Relaxed structures from a DFT study of interstitial F in HfZrO4 (P-1)

They can include metastable forms and reference structures, such as a clean host or a free molecule. Learned potentials proposed many of the starting structures, and made any amorphous part.

A periodic cell (FHf24O96Zr24, charge +1), relaxed in r2SCAN:
145
Lattice="4.2063 -10.4216 -5.2528 -4.2767 -10.3946 5.2606 -6.9153 -0.0147 -10.4522" pbc="T T T"
Zr -3.608 -10.648 -14.181
O -2.519 -9.054 -12.964
O -4.327 -11.299 -12.263
O -4.306 -6.09 -12.251
Zr -0.928 -10.204 -11.986
Hf -3.161 -12.811 -11.549
Hf -3.151 -7.603 -11.529
O -4.864 -13.912 -11.25
O -4.873 -8.679 -11.25
O -6.708 -16.933 -10.559
O -6.709 -11.689 -10.55
O -1.593 -11.7 -10.582
O -6.699 -6.499 -10.556
O -6.704 -1.297 -10.571
O -2.056 -9.14 -10.349
O -3.934 -17.357 -9.682
O -3.912 -12.163 -9.649
O -3.892 -6.951 -9.639
Hf -5.628 -13.237 -9.359
Hf -5.603 -8.03 -9.355
Hf -0.487 -8.026 -9.38
Hf -5.599 -2.821 -9.365
Hf -5.67 -18.398 -9.276
Zr -7.868 -15.839 -8.919
Zr -2.742 -15.837 -8.934
Zr -7.818 -10.648 -8.934
Zr -2.71 -10.644 -8.94
Zr -7.833 -5.434 -8.931
Zr -2.69 -5.424 -8.941
O -4.437 -9.55 -8.659
O 0.682 -9.543 -8.681
O -4.421 -4.319 -8.663
O -4.467 -14.742 -8.644
O -1.124 -11.775 -7.96
O -1.111 -6.564 -7.965
O -6.231 -1.352 -7.958
O -6.28 -16.963 -7.921
O -6.283 -11.761 -7.945
O -6.229 -6.551 -7.936
O -6.773 -14.252 -7.707
O -1.643 -14.262 -7.728
O -1.616 -9.057 -7.729
O -6.692 -9.04 -7.686
O -6.731 -3.848 -7.71
O -3.471 -16.489 -7.027
O -3.428 -11.293 -7.018
O 1.696 -11.293 -7.04
O -8.594 -11.233 -7.018
O -8.575 -6.181 -7.033
O -3.409 -6.072 -7.02
Zr -0.035 -10.196 -6.751
Zr -5.186 -15.37 -6.716
Zr -5.14 -10.189 -6.722
Zr -5.123 -4.951 -6.741
Hf -2.307 -18.007 -6.324
Hf -7.412 -12.784 -6.295
Hf -2.261 -12.802 -6.303
Hf -2.244 -7.595 -6.316
Hf -7.258 -7.544 -6.297
O -4.022 -19.07 -6.025
O -3.988 -13.866 -6.015
O -9.134 -13.849 -6.02
O -3.965 -8.665 -6.022
O 1.181 -8.687 -6.044
O -3.944 -3.446 -6.031
F -8.972 -8.761 -5.872
O -5.855 -16.878 -5.315
O -0.732 -16.887 -5.349
O -5.84 -11.675 -5.322
O -0.693 -11.692 -5.337
O -5.79 -6.467 -5.332
O -0.67 -6.487 -5.348
O -6.324 -14.309 -5.094
O -1.181 -14.337 -5.108
O -6.285 -9.111 -5.083
O -1.15 -9.132 -5.113
O -6.27 -3.923 -5.096
O -1.138 -3.924 -5.123
O -3.047 -17.347 -4.415
O 2.112 -12.155 -4.429
O -8.172 -12.117 -4.411
O -3.017 -12.144 -4.402
O 2.158 -6.967 -4.436
O -2.996 -6.946 -4.42
O -2.986 -1.734 -4.421
Hf -4.743 -13.208 -4.118
Hf 0.388 -13.23 -4.131
Hf -4.702 -8.023 -4.11
Hf 0.416 -8.021 -4.149
Hf -4.707 -2.807 -4.127
Zr -1.862 -15.824 -3.699
Zr -6.96 -10.615 -3.674
Zr -1.815 -10.631 -3.697
Zr -1.806 -5.424 -3.717
O -3.581 -14.729 -3.416
O 1.58 -14.723 -3.41
O -8.686 -9.499 -3.384
O -3.546 -9.536 -3.417
O 1.593 -9.528 -3.439
O -3.538 -4.317 -3.431
O -0.276 -16.966 -2.735
O -0.234 -11.766 -2.721
O -5.368 -11.747 -2.7
O -5.366 -6.553 -2.716
O -0.217 -6.562 -2.731
O -0.767 -19.473 -2.508
O -0.737 -14.263 -2.487
O -5.88 -14.241 -2.473
O -5.857 -9.043 -2.479
O -0.714 -9.049 -2.495
O -0.711 -3.865 -2.497
O -2.563 -16.484 -1.773
O -7.679 -11.267 -1.763
O -2.528 -11.264 -1.752
O -2.54 -6.068 -1.829
Zr -4.297 -15.383 -1.499
Zr 0.85 -15.403 -1.519
Zr -4.267 -10.168 -1.492
Zr 0.859 -10.182 -1.52
Zr -4.266 -4.974 -1.517
Zr 0.874 -4.987 -1.517
Hf -1.39 -17.999 -1.084
Hf -6.496 -12.773 -1.055
Hf -1.371 -12.804 -1.074
Hf -1.361 -7.56 -1.099
Hf -1.372 -2.415 -1.074
O -3.098 -13.863 -0.793
O -3.095 -8.608 -0.826
O -3.075 -3.471 -0.782
O -4.919 -11.668 -0.07
O -0.2 -19.537 0.089
O -0.268 -14.351 0.117
O -5.436 -9.1 0.117
O -0.297 -9.12 0.14
O -0.252 -3.922 0.118
O -2.168 -6.819 0.719
O -2.052 -12.247 0.858
Hf -3.877 -7.939 1.042
Hf -3.833 -13.239 1.107
O -3.008 -10.004 1.437
Zr -6.084 -10.608 1.538
O -2.693 -14.766 1.809
O -2.381 -8.922 2.233
O -4.511 -11.801 2.568
Zr -3.48 -10.288 3.67

A periodic cell (FHf24O96Zr24, atomic moments summing to 0.9 μB), relaxed in r2SCAN:
145
Lattice="4.2063 -10.4216 -5.2528 -4.2767 -10.3946 5.2606 -6.9153 -0.0147 -10.4522" pbc="T T T"
Zr -3.592 -10.653 -14.196
O -2.463 -9.113 -12.987
O -4.312 -11.297 -12.263
O -4.305 -6.1 -12.256
Zr -0.978 -10.226 -11.922
Hf -3.169 -12.822 -11.551
Hf -3.14 -7.616 -11.571
O -4.894 -13.868 -11.267
O -4.848 -8.695 -11.27
O -6.743 -16.894 -10.551
O -6.721 -11.7 -10.559
O -1.604 -11.718 -10.552
O -6.697 -6.502 -10.574
O -6.728 -1.324 -10.574
O -2.041 -9.152 -10.344
O -3.951 -17.316 -9.72
O -3.881 -6.971 -9.665
O -3.917 -12.164 -9.646
Hf -5.64 -18.419 -9.424
Hf -5.636 -13.236 -9.358
Hf -5.612 -8.035 -9.372
Hf -0.485 -8.022 -9.354
Hf -5.585 -2.83 -9.364
Zr -2.73 -15.851 -8.95
Zr -7.872 -15.847 -8.923
Zr -2.731 -10.653 -8.919
Zr -7.851 -10.645 -8.918
Zr -7.829 -5.422 -8.94
Zr -2.702 -5.447 -8.949
O -4.46 -14.751 -8.655
O -4.448 -9.544 -8.65
O 0.688 -9.536 -8.665
O -4.445 -4.379 -8.672
O -6.29 -17.005 -7.964
O -1.138 -11.78 -7.956
O -6.24 -6.571 -7.96
O -1.117 -6.57 -7.965
O -6.26 -11.781 -7.942
O -6.204 -1.362 -7.936
O -6.764 -14.276 -7.708
O -1.639 -14.272 -7.728
O -6.753 -9.057 -7.718
O -1.625 -9.06 -7.724
O -6.724 -3.84 -7.723
O -3.461 -16.533 -7.037
O -8.537 -11.27 -6.964
O -3.447 -11.294 -7.011
O 1.686 -11.3 -7.048
O -3.42 -6.093 -7.025
O -8.499 -5.98 -7.009
Zr -0.036 -10.196 -6.751
Zr -5.176 -15.413 -6.742
Zr -5.185 -10.191 -6.729
Zr -5.151 -4.992 -6.739
Hf -2.259 -18.012 -6.313
Hf -7.388 -12.819 -6.287
Hf -2.273 -12.81 -6.31
Hf -7.393 -7.56 -6.342
Hf -2.259 -7.603 -6.304
O -9.21 -8.438 -6.205
O 1.148 -8.669 -6.054
O -3.944 -19.155 -5.956
O -9.124 -13.864 -6.014
O -3.99 -13.89 -6.025
O -3.988 -8.679 -6.018
O -3.958 -3.476 -6.027
O -5.84 -16.918 -5.337
O -0.719 -16.907 -5.344
O -5.825 -11.681 -5.322
O -0.706 -11.696 -5.343
O -5.806 -6.484 -5.331
O -0.691 -6.488 -5.348
O -6.295 -14.361 -5.102
O -1.185 -14.343 -5.114
O -6.344 -9.125 -5.085
O -1.163 -9.138 -5.112
O -6.278 -3.927 -5.1
O -1.152 -3.926 -5.12
F -9.245 -10.11 -4.521
O -3.047 -17.347 -4.421
O -3.026 -12.158 -4.41
O 2.101 -12.153 -4.434
O -3.011 -6.951 -4.411
O 2.119 -6.943 -4.442
O -3.002 -1.724 -4.434
O -8.057 -12.277 -4.336
Hf -4.748 -13.225 -4.126
Hf 0.389 -13.226 -4.147
Hf -4.73 -8.03 -4.123
Hf 0.412 -8.028 -4.148
Hf -4.705 -2.823 -4.12
Zr -1.846 -15.837 -3.7
Zr -6.988 -10.64 -3.671
Zr -1.822 -10.637 -3.704
Zr -1.806 -5.432 -3.707
O 1.55 -14.745 -3.457
O -3.578 -14.733 -3.417
O -3.541 -9.536 -3.422
O 1.587 -9.538 -3.444
O -3.536 -4.329 -3.418
O -8.378 -9.043 -2.919
O -0.259 -16.966 -2.725
O -0.235 -11.768 -2.726
O -5.408 -11.741 -2.722
O -5.357 -6.562 -2.713
O -0.223 -6.564 -2.735
O -0.757 -19.468 -2.488
O -0.747 -14.256 -2.493
O -5.883 -14.245 -2.476
O -5.803 -9.054 -2.458
O -0.721 -9.056 -2.494
O -0.713 -3.852 -2.501
O -2.571 -16.482 -1.788
O -7.74 -11.301 -1.802
O -2.542 -11.29 -1.783
O -2.525 -6.08 -1.781
Zr -4.294 -15.379 -1.494
Zr 0.846 -15.386 -1.525
Zr -4.257 -10.182 -1.488
Zr 0.862 -10.194 -1.526
Zr -4.256 -4.981 -1.496
Zr 0.874 -4.982 -1.527
Hf -1.396 -18.008 -1.084
Hf -6.527 -12.786 -1.063
Hf -1.373 -12.801 -1.073
Hf -1.354 -7.596 -1.079
Hf -1.349 -2.387 -1.09
O -3.1 -13.865 -0.786
O -3.069 -8.667 -0.779
O -3.072 -3.462 -0.794
O -4.948 -11.685 -0.095
O -0.366 -19.498 0.111
O -0.287 -14.332 0.124
O -0.26 -9.133 0.119
O -0.245 -3.928 0.109
O -5.386 -9.122 0.154
O -2.121 -12.157 0.834
O -2.094 -6.954 0.838
Hf -3.853 -13.213 1.115
Hf -3.816 -8.027 1.135
Zr -6.055 -10.614 1.56
O -2.684 -14.73 1.818
O -2.672 -9.57 1.807
O -4.477 -11.75 2.531
Zr -3.34 -10.158 3.794

A periodic cell (FHf24O96Zr24, charge -1), relaxed in r2SCAN:
145
Lattice="4.2063 -10.4216 -5.2528 -4.2767 -10.3946 5.2606 -6.9153 -0.0147 -10.4522" pbc="T T T"
Zr -3.558 -10.665 -14.23
O -2.47 -9.118 -12.981
O -4.319 -11.306 -12.284
O -4.312 -6.114 -12.264
Zr -0.905 -10.164 -11.961
Hf -3.161 -12.813 -11.565
Hf -3.136 -7.624 -11.571
O -4.89 -13.883 -11.268
O -4.853 -8.701 -11.272
O -6.755 -16.895 -10.567
O -6.726 -11.704 -10.565
O -1.596 -11.701 -10.575
O -6.704 -6.521 -10.578
O -2.056 -9.139 -10.343
O -3.96 -17.309 -9.721
O -3.922 -12.159 -9.66
O -3.895 -6.967 -9.667
Hf -5.594 -18.524 -9.397
Hf -5.639 -13.239 -9.365
Hf -5.618 -8.044 -9.376
Hf -5.606 -2.839 -9.376
Hf -0.485 -8.044 -9.335
Zr -2.749 -15.858 -8.957
Zr -7.857 -15.868 -8.928
Zr -2.725 -10.655 -8.942
Zr -7.863 -10.642 -8.916
Zr -7.841 -5.442 -8.941
Zr -2.709 -5.449 -8.95
O -4.451 -9.551 -8.657
O -4.445 -4.362 -8.669
O -4.466 -14.743 -8.65
O 0.689 -9.544 -8.62
O -6.287 -17.022 -7.961
O -1.145 -11.786 -7.963
O -6.248 -6.579 -7.964
O -1.131 -6.565 -7.954
O -6.274 -11.781 -7.948
O -6.229 -1.403 -7.939
O -6.771 -14.276 -7.708
O -1.65 -14.276 -7.733
O -6.756 -9.065 -7.717
O -1.636 -9.069 -7.72
O -6.742 -3.867 -7.727
O -3.48 -16.54 -7.038
O -8.573 -11.291 -6.978
O -3.452 -11.303 -7.024
O 1.668 -11.317 -7.046
O -3.433 -6.098 -7.028
O -8.533 -6.036 -7.021
Zr -5.195 -15.417 -6.743
Zr -5.185 -10.197 -6.732
Zr -0.043 -10.2 -6.739
Zr -5.161 -4.992 -6.744
Hf -2.315 -18.038 -6.314
Hf -7.401 -12.808 -6.286
Hf -2.285 -12.818 -6.314
Hf -7.392 -7.573 -6.328
Hf -2.264 -7.603 -6.307
O 1.117 -8.653 -6.06
O -9.162 -8.534 -6.13
O -9.121 -13.884 -6.007
O -4.002 -13.895 -6.027
O -3.982 -8.686 -6.024
O -3.961 -3.484 -6.028
O -3.953 -19.164 -5.848
O -0.742 -16.926 -5.358
O -5.851 -16.913 -5.326
O -5.834 -11.687 -5.331
O -0.719 -11.71 -5.344
O -5.809 -6.485 -5.337
O -0.703 -6.489 -5.344
O -6.312 -14.354 -5.098
O -1.207 -14.354 -5.115
O -6.316 -9.125 -5.091
O -1.175 -9.143 -5.107
O -6.283 -3.928 -5.103
O -1.157 -3.932 -5.121
F -9.693 -10.235 -4.549
O 2.094 -6.923 -4.451
O -3.056 -17.341 -4.405
O -8.105 -12.214 -4.359
O -3.038 -12.156 -4.418
O 2.079 -12.161 -4.438
O -3.019 -6.953 -4.416
O -3.002 -1.737 -4.429
Hf -4.762 -13.22 -4.129
Hf 0.382 -13.238 -4.143
Hf -4.73 -8.034 -4.122
Hf 0.414 -8.038 -4.148
Hf -4.716 -2.82 -4.132
Zr -1.86 -15.84 -3.705
Zr -7.001 -10.603 -3.653
Zr -1.826 -10.646 -3.706
Zr -1.817 -5.438 -3.709
O 1.544 -14.755 -3.452
O 1.591 -9.547 -3.453
O -3.59 -14.727 -3.419
O -3.54 -9.54 -3.425
O -3.547 -4.331 -3.421
O -8.374 -9.144 -3.068
O -0.269 -16.973 -2.738
O -0.243 -11.777 -2.727
O -5.401 -11.744 -2.719
O -5.375 -6.561 -2.731
O -0.235 -6.573 -2.735
O -0.772 -19.472 -2.499
O -0.752 -14.262 -2.49
O -5.894 -14.247 -2.477
O -0.725 -9.066 -2.495
O -0.721 -3.871 -2.511
O -5.788 -9.055 -2.449
O -2.585 -16.467 -1.79
O -7.721 -11.308 -1.783
O -2.546 -11.298 -1.79
O -2.545 -6.097 -1.79
Zr -4.304 -15.384 -1.498
Zr 0.838 -15.398 -1.517
Zr -4.266 -10.192 -1.489
Zr 0.87 -10.202 -1.54
Zr -4.287 -5.005 -1.504
Zr 0.875 -4.994 -1.532
Hf -1.407 -18 -1.088
Hf -6.526 -12.793 -1.065
Hf -1.375 -12.803 -1.076
Hf -1.362 -7.605 -1.083
Hf -1.397 -2.426 -1.112
O -3.106 -13.866 -0.789
O -3.072 -8.685 -0.777
O -3.104 -3.496 -0.785
O 0.112 -1.408 -0.186
O -4.953 -11.694 -0.1
O -0.479 -19.47 0.081
O -0.292 -14.331 0.125
O -0.268 -9.14 0.117
O -0.26 -3.968 0.102
O -5.398 -9.135 0.153
O -2.133 -12.149 0.824
O -2.114 -6.956 0.821
Hf -3.853 -13.224 1.111
Hf -3.835 -8.035 1.126
Zr -6.069 -10.621 1.559
O -2.678 -14.729 1.82
O -2.676 -9.553 1.828
O -4.502 -11.763 2.506
Zr -3.397 -10.191 3.798

A periodic cell (FHf12O48Zr12, charge -1), relaxed in r2SCAN:
73
Lattice="-6.0065 5.1987 -5.2178 -6.0416 -5.2094 -5.2139 -3.3502 0.0228 10.493" pbc="T T T"
O -8.511 -0.854 -7.002
Zr -10.27 0.207 -6.739
Hf -7.355 2.793 -6.353
Hf -7.359 -2.397 -6.319
O -9.067 1.717 -6.005
O -10.926 -1.27 -5.311
O -6.236 -3.906 -5.097
O -11.389 1.279 -5.084
O -6.233 1.272 -5.09
O -8.101 -1.749 -4.38
O -8.062 3.414 -4.387
Hf -9.818 -2.804 -4.101
Hf -9.792 2.37 -4.117
Zr -12.043 -0.223 -3.667
Zr -6.895 -0.228 -3.7
O -8.638 0.857 -3.407
O -10.453 -1.355 -2.695
O -5.288 -1.352 -2.725
O -5.317 3.833 -2.712
O -5.84 -3.851 -2.485
O -10.933 1.357 -2.471
O -5.825 1.358 -2.48
O -7.622 -0.875 -1.782
O -7.617 4.329 -1.784
O -12.751 -0.888 -1.744
O -2.369 -0.625 -1.565
Zr -14.501 0.218 -1.459
Zr -9.358 0.221 -1.483
Zr -4.205 0.253 -1.473
Hf -6.46 -2.395 -1.089
Hf -6.453 2.818 -1.07
O -8.191 -3.476 -0.798
O -8.171 1.741 -0.775
O -3.084 1.847 -0.797
O -10.021 -1.29 -0.087
O -4.877 -1.286 -0.111
O -5.352 1.296 0.126
O -10.49 1.271 0.165
O -7.232 -1.732 0.762
O -7.207 3.481 0.822
O -12.323 -1.766 0.864
Hf -8.943 -2.831 1.121
Hf -8.919 2.385 1.152
Zr -6.017 -0.237 1.487
Zr -0.885 -0.225 1.499
Zr -11.153 -0.218 1.563
O -7.734 -4.295 1.847
O -12.967 0.773 1.786
O -7.691 0.907 1.812
O -2.627 0.86 1.782
F -11.617 2.794 2.236
O -9.575 -1.37 2.518
O -4.414 -1.349 2.51
O -9.446 3.885 2.555
O -10.055 -3.834 2.777
O -9.921 1.283 2.817
O -4.915 1.352 2.763
O -6.791 -0.981 3.258
Zr -3.344 0.214 3.734
Zr -8.411 0.192 3.763
Hf -5.577 -2.341 4.129
Hf -5.547 2.808 4.177
O -7.237 -3.485 4.481
O -7.241 1.709 4.484
O -9.187 -1.269 5.136
O -4.033 -1.31 5.157
O -9.099 3.936 5.165
O -4.455 1.242 5.393
O -6.589 -1.349 5.711
Hf -7.976 -2.772 6.323
Hf -8.033 2.398 6.368
Zr -5.191 -0.288 6.83
O -6.843 0.923 7.125

A periodic cell (FHf24O96Zr24, charge -1), relaxed in r2SCAN:
145
Lattice="4.2063 -10.4216 -5.2528 -4.2767 -10.3946 5.2606 -6.9153 -0.0147 -10.4522" pbc="T T T"
Zr -3.573 -10.643 -14.186
O -2.504 -9.067 -12.96
O -4.309 -11.317 -12.264
O -4.288 -6.107 -12.274
Zr -0.933 -10.223 -12.006
Hf -3.151 -12.841 -11.551
Hf -3.116 -7.614 -11.563
O -4.855 -13.931 -11.25
O -4.843 -8.689 -11.27
O -6.789 -16.908 -10.588
O -6.703 -11.708 -10.567
O -1.589 -11.721 -10.592
O -6.685 -6.5 -10.592
O -6.667 -1.282 -10.573
O -2.052 -9.156 -10.352
O -4.192 -16.973 -10.031
O -3.906 -12.166 -9.657
O -3.882 -6.959 -9.66
Hf -5.558 -18.403 -9.394
Hf -5.618 -13.245 -9.351
Hf -5.6 -8.037 -9.378
Hf -0.47 -8.048 -9.384
Hf -5.578 -2.834 -9.369
Zr -7.825 -5.441 -8.99
Zr -7.841 -15.855 -8.931
Zr -2.796 -15.926 -8.901
Zr -7.834 -10.638 -8.93
Zr -2.711 -10.648 -8.946
Zr -2.689 -5.445 -8.94
O 0.692 -9.564 -8.681
O -4.436 -9.542 -8.662
O -4.424 -4.349 -8.654
O -4.438 -14.709 -8.591
O -6.23 -16.965 -7.952
O -1.124 -11.771 -7.978
O -6.23 -6.559 -7.966
O -1.11 -6.58 -7.969
O -6.228 -1.393 -7.95
O -6.249 -11.768 -7.949
O -6.768 -14.256 -7.709
O -1.613 -14.246 -7.742
O -6.738 -9.053 -7.732
O -1.61 -9.064 -7.736
O -6.73 -3.877 -7.718
O -8.61 -6.173 -7.218
O -8.556 -11.294 -7.01
O -3.419 -11.266 -7.017
O 1.71 -11.296 -7.049
O -3.418 -6.095 -7.02
O -3.32 -16.237 -6.797
Zr -0.028 -10.204 -6.766
Zr -5.155 -15.364 -6.691
Zr -5.165 -10.181 -6.734
Zr -5.151 -5 -6.725
Hf -2.317 -18.021 -6.373
Hf -7.387 -7.543 -6.352
Hf -7.386 -12.8 -6.298
Hf -2.266 -12.803 -6.326
Hf -2.245 -7.608 -6.315
O 1.174 -8.691 -6.052
O -4.019 -19.103 -6.019
O -9.101 -13.882 -6.012
O -4.035 -13.766 -6.03
O -9.042 -8.695 -5.998
O -3.97 -8.674 -6.025
O -3.955 -3.473 -6.039
O -0.708 -16.911 -5.358
O -0.685 -11.698 -5.359
O -0.671 -6.495 -5.359
O -5.833 -16.9 -5.322
O -5.83 -11.674 -5.32
O -5.842 -6.528 -5.315
O -6.303 -14.336 -5.085
O -1.167 -14.337 -5.122
O -6.301 -9.128 -5.093
O -1.146 -9.14 -5.128
O -6.271 -3.97 -5.085
O -1.126 -3.935 -5.127
O -3.018 -17.407 -4.402
O -8.124 -12.181 -4.389
O -2.992 -12.165 -4.4
O 2.135 -12.143 -4.45
O -2.992 -6.957 -4.422
O 2.127 -6.951 -4.444
O -2.98 -1.75 -4.424
Hf 0.415 -13.233 -4.161
Hf 0.424 -8.033 -4.157
Hf -4.729 -13.212 -4.115
Hf -4.721 -8.036 -4.106
Hf -4.71 -2.836 -4.13
Zr -1.841 -15.86 -3.739
Zr -6.955 -10.625 -3.688
Zr -1.799 -10.644 -3.714
Zr -1.801 -5.434 -3.718
O 1.586 -14.721 -3.457
O -8.776 -9.659 -3.471
O -3.576 -14.756 -3.446
O -3.502 -9.541 -3.436
O 1.604 -9.542 -3.448
O -3.515 -4.324 -3.434
F -7.46 -7.621 -3.019
O -0.26 -16.982 -2.755
O -5.365 -11.783 -2.703
O -0.204 -11.783 -2.736
O -0.206 -6.568 -2.75
O -5.263 -6.534 -2.709
O -0.747 -19.474 -2.492
O -5.874 -14.266 -2.467
O -0.716 -14.282 -2.494
O -5.737 -9.128 -2.451
O -0.698 -9.066 -2.509
O -0.687 -3.849 -2.513
O -2.562 -16.494 -1.804
O -7.666 -11.27 -1.764
O -2.503 -11.306 -1.796
O -2.506 -6.072 -1.805
Zr -4.282 -15.393 -1.507
Zr 0.874 -15.423 -1.532
Zr -4.234 -10.208 -1.494
Zr 0.882 -10.197 -1.528
Zr -4.267 -4.99 -1.515
Zr 0.896 -4.982 -1.545
Hf -1.392 -18.003 -1.093
Hf -6.507 -12.794 -1.058
Hf -1.346 -12.817 -1.088
Hf -1.349 -7.594 -1.111
Hf -1.329 -2.386 -1.092
O -3.079 -13.877 -0.8
O -3.053 -8.686 -0.804
O -3.043 -3.462 -0.804
O -4.925 -11.695 -0.089
O -0.254 -19.505 0.129
O -0.263 -14.336 0.126
O -5.387 -9.13 0.139
O -0.251 -9.133 0.105
O -0.226 -3.91 0.091
O -2.115 -6.93 0.742
O -2.113 -12.144 0.813
Hf -3.834 -13.22 1.103
Hf -3.829 -8.011 1.083
Zr -6.056 -10.627 1.541
O -2.658 -14.733 1.805
O -2.642 -9.512 1.814
O -4.462 -11.753 2.521
Zr -3.361 -10.164 3.739

A periodic cell (FHf12O48Zr12, charge -1), relaxed in r2SCAN:
73
Lattice="-6.0065 5.1987 -5.2178 -6.0416 -5.2094 -5.2139 -3.3502 0.0228 10.493" pbc="T T T"
O -8.533 -0.855 -6.999
Zr -10.279 0.227 -6.732
Hf -7.34 2.801 -6.357
Hf -7.378 -2.39 -6.317
O -9.069 1.749 -6.025
O -10.937 -1.261 -5.301
O -6.253 -3.898 -5.091
O -11.387 1.29 -5.079
O -6.237 1.288 -5.068
O -8.12 -1.735 -4.379
O -8.071 3.434 -4.395
Hf -9.83 -2.799 -4.093
Hf -9.798 2.392 -4.117
Zr -12.052 -0.215 -3.658
Zr -6.914 -0.216 -3.695
O -8.649 0.876 -3.404
O -10.459 -1.344 -2.689
O -5.309 -1.343 -2.721
O -5.325 3.85 -2.701
O -5.857 -3.841 -2.48
O -10.94 1.373 -2.46
O -5.836 1.37 -2.467
O -7.637 -0.866 -1.781
O -7.634 4.328 -1.781
O -12.75 -0.874 -1.736
O -2.421 -0.676 -1.609
Zr -9.368 0.235 -1.473
Zr -4.227 0.26 -1.474
Zr -14.505 0.23 -1.449
Hf -6.474 -2.381 -1.083
Hf -6.469 2.829 -1.051
O -8.193 -3.474 -0.785
O -8.18 1.747 -0.753
O -3.084 1.827 -0.781
O -10.028 -1.285 -0.08
O -4.893 -1.274 -0.105
O -5.363 1.304 0.137
O -10.488 1.264 0.17
O -7.251 -1.711 0.761
O -7.227 3.498 0.833
O -12.34 -1.734 0.868
Hf -8.953 -2.825 1.131
Hf -8.947 2.394 1.182
Zr -6.029 -0.227 1.494
Zr -0.895 -0.218 1.512
Zr -11.159 -0.212 1.574
O -12.954 0.833 1.818
O -7.689 0.928 1.835
O -2.633 0.874 1.799
O -7.73 -4.268 1.864
F -11.41 2.791 2.122
O -9.591 -1.371 2.525
O -4.422 -1.337 2.516
O -9.407 3.914 2.585
O -10.068 -3.834 2.789
O -4.923 1.363 2.775
O -9.905 1.26 2.857
O -6.8 -0.994 3.264
Zr -3.354 0.224 3.743
Zr -8.395 0.193 3.792
Hf -5.585 -2.341 4.145
Hf -5.553 2.825 4.185
O -7.24 -3.48 4.504
O -7.24 1.717 4.505
O -9.212 -1.262 5.14
O -4.049 -1.3 5.166
O -9.108 3.949 5.179
O -4.463 1.253 5.403
O -6.626 -1.332 5.736
Hf -8.015 -2.765 6.324
Hf -8.042 2.413 6.384
Zr -5.2 -0.275 6.832
O -6.845 0.95 7.136

A periodic cell (FHf12O48Zr12, charge +1), relaxed in r2SCAN:
73
Lattice="-6.0065 5.1987 -5.2178 -6.0416 -5.2094 -5.2139 -3.3502 0.0228 10.493" pbc="T T T"
O -8.559 -0.941 -7.052
Zr -10.252 0.198 -6.706
Hf -7.418 -2.416 -6.276
Hf -7.346 2.788 -6.303
O -9.03 1.668 -5.979
O -10.92 -1.303 -5.296
O -6.304 -3.948 -5.086
O -11.376 1.257 -5.058
O -6.125 1.263 -5.125
O -8.152 -1.723 -4.401
O -8.091 3.442 -4.42
Hf -9.834 -2.854 -4.072
Hf -9.8 2.368 -4.097
Hf -4.702 2.373 -4.032
Zr -12.031 -0.214 -3.704
Zr -6.918 -0.244 -3.683
O -8.617 0.891 -3.359
O -10.503 -1.396 -2.67
O -5.347 -1.374 -2.712
O -5.306 3.814 -2.695
O -5.828 -3.881 -2.461
O -5.84 1.327 -2.457
O -10.95 1.317 -2.437
O -7.659 -0.926 -1.793
O -2.545 -0.931 -1.785
O -7.638 4.246 -1.83
O -12.694 -0.704 -1.614
Zr -9.349 0.221 -1.457
Zr -4.247 0.196 -1.462
Hf -6.475 -2.402 -1.063
Hf -6.455 2.798 -1.039
O -8.161 -3.519 -0.738
O -8.144 1.683 -0.696
O -3.048 1.693 -0.732
O -10.012 -1.288 -0.06
O -4.901 -1.314 -0.078
O -10.482 1.276 0.191
O -5.373 1.268 0.18
O -7.27 3.591 0.725
O -12.376 -1.8 0.8
O -7.236 -1.721 0.81
Hf -8.901 -2.842 1.149
Hf -8.887 2.411 1.175
Zr -11.188 -0.236 1.542
Zr -0.905 -0.249 1.532
Zr -6.013 -0.254 1.568
O -2.594 0.875 1.846
O -7.765 -4.33 1.892
O -12.887 0.872 1.864
O -7.704 0.92 1.934
O -4.44 -1.389 2.533
O -9.579 -1.347 2.542
O -9.633 3.882 2.54
O -10.104 -3.826 2.801
O -10.055 1.338 2.794
O -4.883 1.282 2.802
O -7.157 3.146 3.244
O -6.805 -0.991 3.411
Zr -8.536 0.102 3.708
Zr -8.604 -4.939 3.789
Zr -3.311 0.163 3.763
Hf -5.589 -2.418 4.191
Hf -5.425 2.731 4.217
O -7.313 -3.513 4.5
F -7.007 1.254 4.729
O -4.041 -1.301 5.149
O -9.18 -1.311 5.166
O -9.11 3.921 5.171
O -4.425 1.271 5.406
O -6.383 -1.713 6.058
Hf -8.065 -2.824 6.377
Zr -5.184 -0.231 6.788
O -6.847 0.94 7.188
